Relaxed structures: amorphous Si20Se60Te20

A learned potential made each cell by melting and quenching, and set its density. DFT then relaxed only the atoms.

A cell of the glass (48 Se, 16 Si and 16 Te atoms), relaxed in r2SCAN-D3:
80
Lattice="13.9037 0 0 0 13.9037 0 0 0 13.9037" pbc="T T T"
Te 13.087 0.386 0.015
Si 7.454 2.998 0.221
Te 2.848 8.566 0.314
Se 3.003 12.826 0.365
Te 2.007 2.726 0.572
Se 6.338 8.345 0.593
Se 10.236 9.053 0.78
Si 1.285 11.37 0.808
Te 3.946 4.64 1.038
Se 0.362 6.127 1.667
Se 13.337 12.387 1.685
Si 9.705 3.564 2.006
Se 10.656 5.632 2.239
Se 7.464 3.706 2.408
Se 1.909 9.822 2.369
Se 12.865 2.697 2.518
Si 12.713 4.974 2.883
Se 8.172 11.195 2.897
Te 5.888 7.63 3.075
Se 4.604 1.339 3.446
Se 10.747 2.169 3.472
Se 8.272 7.408 3.805
Se 11.226 9.335 4.177
Si 8.937 9.56 4.28
Se 1.211 0.684 4.458
Se 4.898 11.734 4.771
Si 7.172 11.756 4.864
Se 13.44 5.697 4.961
Si 3.073 1.796 5.073
Si 5.313 0.032 5.187
Se 2.569 4.021 5.234
Se 0.413 10.809 5.268
Se 7.558 0.018 5.512
Se 11.069 12.768 5.731
Se 4.686 4.834 5.816
Si 12.087 10.75 5.754
Te 13.464 1.742 6.114
Te 8.664 3.946 6.343
Se 11.669 6.481 6.323
Se 8.054 10.2 6.273
Se 4.119 0.927 6.908
Se 3.536 8.616 6.914
Si 0.511 9.932 7.373
Se 12.62 13.655 7.375
Se 1.379 7.819 7.479
Te 7.287 5.792 7.834
Se 10.505 3.131 7.905
Se 12.201 9.956 7.916
Si 11.626 5.114 8.157
Te 4.963 4.519 8.385
Se 5.44 11.297 8.69
Si 3.588 9.968 8.751
Se 1.738 11.302 8.752
Se 13.676 4.561 9.033
Se 10.373 6.327 9.664
Se 8.8 9.893 9.692
Se 8.984 12.248 9.785
Te 0.343 0.899 10.136
Si 6.598 10.034 10.234
Se 5.804 7.907 10.309
Se 3.604 8.74 10.695
Te 12.215 7.668 10.866
Se 2.84 0.84 10.994
Si 13.448 5.5 11.121
Se 6.922 0.72 11.403
Te 13.083 12.817 11.539
Si 7.965 12.633 11.83
Se 3.284 12.702 11.902
Se 1.588 5.876 12.056
Se 6.499 10.956 12.314
Se 7.036 4.599 12.541
Se 4.679 4.826 12.494
Se 12.555 4.113 12.708
Te 0.892 9.858 12.703
Te 10.722 10.795 12.928
Se 9.385 12.869 13.59
Te 8.523 7.387 13.728
Te 6.011 0.982 13.779
Se 9.68 2.743 13.764
Si 0.59 4.697 13.78

A cell of the glass (48 Se, 16 Si and 16 Te atoms), relaxed in r2SCAN-D3:
80
Lattice="13.9037 0 0 0 13.9037 0 0 0 13.9037" pbc="T T T"
Se 12.298 5.548 0.321
Si 2.689 5.254 0.479
Se 1.65 7.296 0.521
Si 10.473 4.208 0.696
Se 8.147 10.697 0.709
Te 8.403 7.244 1.013
Se 11.65 10.726 0.97
Se 4.862 5.527 1.21
Se 1.553 3.579 1.557
Si 10.012 0.73 1.832
Si 3.337 2.108 1.785
Se 11.474 2.498 1.84
Se 8.699 4.904 1.922
Se 7.829 1.19 2.224
Si 9.817 10.268 2.256
Se 4.669 9.155 2.579
Se 2.871 0.078 2.7
Se 0.735 9.541 2.887
Si 4.631 6.896 3.042
Se 9.639 8.18 3.072
Se 4.738 2.925 3.401
Se 11.147 13.55 3.479
Se 0.214 11.684 3.734
Si 2.774 9.047 3.855
Se 8.32 2.494 4.149
Se 2.608 6.779 4.128
Te 9.62 11.686 4.297
Si 4.097 0.983 4.416
Se 6.371 6.27 4.384
Te 12.141 4.691 5.015
Se 5.821 13.592 5.236
Se 0.876 2.009 5.405
Se 3.001 10.392 5.702
Si 0.747 10.873 5.787
Si 7.238 1.376 5.851
Se 6.99 9.936 5.906
Se 13.303 9.013 6.049
Se 2.868 1.055 6.317
Se 9.973 4.484 6.334
Te 5.647 7.779 6.328
Se 9.114 0.51 6.807
Se 13.83 5.352 6.796
Te 6.233 3.409 6.947
Te 9.372 6.895 6.986
Si 0.291 3.158 7.289
Se 0.567 12.573 7.334
Te 11.957 12.191 7.746
Te 8.489 10.108 7.993
Te 12.33 9.574 8.349
Se 12.41 2.199 8.379
Se 3.405 6.903 8.635
Te 5.885 10.664 8.923
Se 8.448 13.598 8.949
Se 1.763 3.203 9.053
Te 2.493 9.304 9.192
Te 5.591 2.391 9.441
Se 8.936 5.882 9.371
Se 3.47 13.542 9.794
Si 13.595 3.233 10.041
Se 5.225 6.731 10.216
Te 8.12 1.816 10.267
Se 12.754 5.351 10.395
Te 1.437 12.039 10.446
Se 8.501 7.545 10.894
Se 0.99 8.369 11.058
Te 10.392 11.057 11.183
Se 6.245 11.377 11.393
Si 4.429 12.745 11.725
Te 10.767 8.418 11.78
Se 4.611 8.168 11.956
Se 13.406 2.374 12.129
Se 2.737 4.966 12.117
Si 12.151 4.299 12.291
Si 2.531 7.244 12.307
Se 9.914 3.79 12.437
Se 2.635 11.797 12.756
Se 5.517 0.379 13.02
Se 9.997 0.004 13.537
Se 3.78 1.948 13.455
Si 9.987 11.632 13.61

A cell of the glass (48 Se, 16 Si and 16 Te atoms), relaxed in r2SCAN-D3:
80
Lattice="13.9037 0 0 0 13.9037 0 0 0 13.9037" pbc="T T T"
Se 3.505 13.426 0.097
Se 9.926 8.621 0.199
Se 4.246 3.86 0.251
Se 7.791 5.233 0.269
Se 7.178 1.447 0.594
Si 6.387 3.574 0.984
Te 13.735 4.875 1.372
Te 8.945 10.462 1.539
Te 11.199 5.655 1.913
Se 1.148 6.974 2.044
Se 12.974 1.311 2.115
Te 3.176 9.811 2.261
Te 3.083 2.91 2.433
Se 6.753 9.464 2.486
Se 12.857 10.698 2.563
Si 7.44 1.554 2.846
Te 11.099 13.614 2.803
Te 1.299 11.624 2.968
Te 7.017 7.062 3.126
Se 6.707 3.7 3.264
Se 5.837 0.077 3.647
Se 9.51 1.519 3.769
Se 3.671 4.878 3.914
Se 1.817 6.313 4.201
Te 11.366 5.974 4.712
Te 10.355 8.533 4.835
Se 12.186 10.244 4.837
Te 2.307 0.865 5.024
Se 13.559 3.553 5.143
Se 7.894 11.546 5.537
Se 7.567 6.574 5.638
Se 4.688 9.019 5.578
Se 13.837 1.302 5.702
Si 6.533 13.372 5.737
Si 6.071 10.557 6.557
Se 7.231 1.387 6.801
Se 10.547 0.063 6.856
Si 5.975 7.649 6.887
Se 4.794 12.417 6.89
Se 3.466 2.015 7.138
Te 0.742 4.866 7.199
Se 0.436 8.676 7.269
Se 13.879 12.335 7.661
Se 4.956 6.017 8.114
Si 8.737 0.407 8.215
Se 6.936 9.242 8.22
Te 11.713 5.778 8.341
Si 11.726 12.698 8.318
Si 13.24 10.273 8.466
Se 10.982 10.536 8.457
Te 1.537 2.612 8.576
Se 8.032 12.309 9.018
Se 9.2 6.339 9.064
Si 1.405 8.519 9.345
Se 3.502 9.383 9.403
Si 3.954 7.191 9.84
Se 9.034 1.916 9.906
Se 1.788 6.383 10.048
Se 12.188 13.781 10.268
Te 12.021 4.214 10.559
Se 13.87 9.738 10.594
Se 2.468 13.101 10.699
Se 5.855 0.821 11.118
Si 7.237 12.907 11.083
Si 10.294 0.579 11.303
Si 9.451 6.493 11.311
Se 5.212 6.959 11.72
Se 8.028 4.776 11.834
Se 5.801 11.304 11.843
Se 8.922 8.634 11.89
Si 4.417 13.129 11.916
Se 11.569 6.158 12.15
Se 9.066 12.912 12.436
Si 1.63 13.738 12.729
Se 0.904 2.004 12.841
Se 11.023 1.896 13.048
Se 13.603 12.674 13.359
Te 3.438 7.147 13.563
Se 2.944 9.694 13.595
Si 12.993 0.947 13.759

A cell of the glass (48 Se, 16 Si and 16 Te atoms), relaxed in r2SCAN-D3:
80
Lattice="13.9037 0 0 0 13.9037 0 0 0 13.9037" pbc="T T T"
Se 12.912 11.041 0.099
Se 13 7.325 0.176
Si 13.361 13.295 0.312
Se 5.827 8.002 0.425
Se 2.51 1.436 0.497
Si 3.564 8.268 0.453
Se 7.672 4.914 1.232
Si 5.701 10.175 1.199
Se 3.436 10.425 1.196
Se 10.587 2.424 1.338
Si 12.222 5.523 1.329
Se 9.299 9.375 1.32
Se 7.202 1.137 1.449
Se 2.569 6.513 1.533
Si 8.468 2.943 2.057
Se 3.654 0.223 2.226
Se 13.876 4.236 2.237
Se 13.21 10.258 2.355
Te 13.1 0.263 2.664
Si 5.444 1.465 2.872
Se 10.74 6.238 2.913
Se 4.66 3.589 3.195
Si 6.677 4.698 3.315
Si 8.65 10.394 3.282
Se 6.358 10.482 3.355
Te 0.765 12.026 3.376
Se 9.65 12.429 3.553
Se 8.255 3.363 4.298
Si 13.319 4.802 4.386
Se 6.506 6.692 4.37
Se 12.479 6.937 4.372
Te 2.543 8.424 4.542
Se 5.901 0.263 4.77
Se 2.232 0.876 5.198
Se 11.907 3.241 5.248
Se 9.351 9.357 5.196
Te 4.116 6.393 5.31
Si 10.073 11.502 5.593
Se 1.188 4.613 5.786
Si 4.273 0.924 6.239
Se 12.175 11.59 6.466
Te 2.913 10.118 6.741
Si 13.569 3.25 6.829
Te 0.62 0.93 7.207
Se 8.947 12.654 7.236
Se 9.835 5.994 7.307
Se 4.726 2.88 7.353
Se 12.888 7.714 7.511
Se 4.534 13.311 7.941
Te 8.892 3.81 8.224
Se 6.678 10.019 8.249
Si 10.952 12.287 8.292
Se 5.97 7.76 8.433
Si 11.744 6.009 8.556
Te 2.959 8.29 8.703
Se 12.913 4.03 8.859
Se 11.489 0.522 9.011
Si 5.069 1.35 9.023
Te 0.227 8.472 9.645
Te 7.455 1.042 9.863
Se 13.805 10.951 9.89
Te 10.933 10.56 10.11
Te 8.025 10.455 10.386
Se 2.254 4.906 10.504
Te 13.411 0.245 10.665
Se 11.392 6.425 10.734
Se 5.888 7.414 10.757
Se 3.784 1.67 10.865
Te 9.126 4.493 10.946
Te 8.482 7.417 10.894
Se 4.323 3.975 11.064
Se 7.243 2.72 11.742
Se 0.915 4.614 12.415
Se 2.326 8.196 12.422
Se 11.933 0.472 12.787
Se 1.62 13.443 13.357
Si 1.218 6.581 13.576
Se 6.438 11.704 13.61
Se 11.094 4.191 13.755
Te 9.019 11.498 13.881

A cell of the glass (48 Se, 16 Si and 16 Te atoms), relaxed in r2SCAN-D3:
80
Lattice="13.9037 0 0 0 13.9037 0 0 0 13.9037" pbc="T T T"
Se 13.839 9.031 0.447
Si 8.85 2.009 0.491
Se 9.959 9.526 0.609
Se 8.567 6.025 0.692
Se 5.208 2.064 0.812
Se 4.027 5.364 0.766
Si 12.04 10.42 0.773
Si 10.443 7.31 0.992
Te 4.716 9.856 1.171
Se 12.964 0.988 1.287
Se 1.656 12.182 1.276
Te 5.221 12.589 1.39
Si 1.968 4.644 1.502
Se 7.679 12.63 1.978
Si 13.711 13.003 2.345
Se 2.311 2.662 2.635
Se 9.271 2.408 2.694
Se 1.04 6.293 2.829
Se 12.087 11.473 2.817
Se 11.325 6.888 3.031
Si 0.183 1.877 3.055
Te 7.019 3.459 3.334
Te 7.365 8.594 3.302
Se 12.785 3.446 4.007
Se 5.546 6.942 4.103
Te 2.826 9.808 4.332
Se 0.533 13.898 4.313
Si 0.527 4.939 4.61
Te 9.794 8.307 4.552
Se 3.957 12.004 4.9
Se 2.43 4.098 5.522
Se 8.411 11.983 5.49
Se 4.203 8.113 5.631
Se 7.486 3.621 5.806
Te 6.54 13.627 6.023
Te 13.702 8.354 6.133
Se 13.06 5.886 6.193
Se 8.269 1.552 6.552
Se 2.944 12.908 6.874
Se 10.646 10.039 7.526
Si 8.484 10.834 7.465
Se 13.774 2.088 7.567
Se 7.099 9.019 7.662
Se 4.543 2.253 7.927
Te 2.144 5.067 7.923
Se 10.009 6.336 7.942
Se 4.566 4.647 8.293
Si 0.082 8.864 8.58
Se 0.182 11.16 8.652
Te 4.141 11.7 8.789
Se 10.346 2.609 8.871
Si 10.477 8.319 9.054
Te 1.642 1.365 9.388
Si 12.561 2.523 9.416
Se 7.928 11.978 9.35
Se 2.128 8.321 9.466
Si 10.506 4.785 9.588
Te 6.066 1.407 9.746
Si 7.414 9.771 9.795
Si 2.071 10.599 9.783
Se 12.495 8.11 10.125
Se 12.699 4.685 10.248
Se 13.378 0.984 10.878
Se 9.206 8.862 10.883
Se 5.487 9.347 10.914
Se 8.858 5.249 11.093
Te 4.24 0.186 11.382
Te 1.43 5.937 11.975
Se 2.321 11.227 11.995
Se 3.62 2.056 12.982
Se 12.46 11.914 12.967
Si 9.963 5.048 13.068
Se 10.646 2.857 13.266
Se 11.789 6.399 13.304
Te 6.513 8.958 13.282
Si 0.597 11.043 13.474
Se 7.009 3.115 13.557
Se 0.682 4.073 13.619
Se 2.864 7.164 13.676
Te 8.855 13.459 13.781

A cell of the glass (48 Se, 16 Si and 16 Te atoms), relaxed in r2SCAN-D3:
80
Lattice="13.9037 0 0 0 13.9037 0 0 0 13.9037" pbc="T T T"
Te 13.725 7.826 0.232
Se 0.12 10.351 0.197
Si 1.997 1.442 0.432
Se 13.731 2.149 0.422
Te 6.26 6.402 0.466
Se 9.598 0.845 0.577
Te 8.704 8.46 0.555
Se 1.796 13.097 0.769
Si 7.411 1.222 1.119
Se 10.423 4.411 1.226
Se 6.144 13.214 1.25
Se 3.419 2.43 1.914
Te 2.857 8.544 2.058
Si 9.852 2.455 2.214
Se 12.687 7.583 2.548
Te 10.07 8.602 2.802
Te 10.722 11.309 2.792
Si 5.687 6.757 2.925
Te 1.939 6.049 2.979
Te 0.543 13.144 2.993
Se 7.712 2.336 3.085
Te 12.066 4.738 3.263
Se 4.921 8.844 3.509
Se 11.437 2.136 3.789
Se 4.227 5.251 3.806
Se 7.655 6.113 3.946
Se 2.421 12.162 4.381
Se 5.044 0.915 4.513
Se 1.238 1.704 4.582
Si 2.964 0.324 5.247
Te 0.134 9.832 5.267
Si 10.789 11.703 5.279
Se 12.305 7.999 5.744
Se 9.661 13.639 5.712
Te 0.121 5.963 5.751
Se 1.881 3.533 6.195
Si 7.307 6.308 6.207
Se 12.88 11.909 6.197
Se 9.533 10.198 6.48
Si 5.543 0.118 6.598
Se 6.292 11.872 6.62
Se 6.479 8.332 6.834
Se 9.443 5.851 6.931
Si 8.513 12.176 7.046
Se 5.707 4.923 7.126
Se 3.414 0.095 7.466
Se 12.962 1.271 7.485
Se 7.069 1.537 7.489
Se 2.895 7.641 7.672
Si 0.28 3.175 7.829
Si 5.05 6.938 7.939
Se 12.93 5.034 8.003
Se 3.562 9.693 8.664
Te 9.456 7.358 8.986
Se 9.002 12.635 9.245
Se 10.365 2.321 9.396
Si 7.549 0.472 9.47
Si 13.692 0.934 9.634
Se 1.284 2.67 9.811
Se 1.028 12.974 10.046
Te 13.19 11.116 10.128
Se 5.381 6.789 10.207
Se 6.716 10.223 10.449
Se 5.508 13.87 10.372
Si 4.797 8.952 10.481
Se 8.41 2.166 10.716
Te 11.727 1.044 11.164
Te 9.2 5.799 11.183
Se 13.215 4.905 11.57
Si 5.828 11.973 11.617
Se 3.608 11.546 12.04
Se 11.477 6.413 12.144
Se 3.175 1.746 12.432
Se 3.8 9.24 12.513
Te 12.194 11.359 12.628
Se 6.644 2.69 13.431
Se 7.224 11.994 13.434
Se 4.044 5.266 13.488
Se 0.252 4.401 13.652
Si 4.431 3.058 13.854
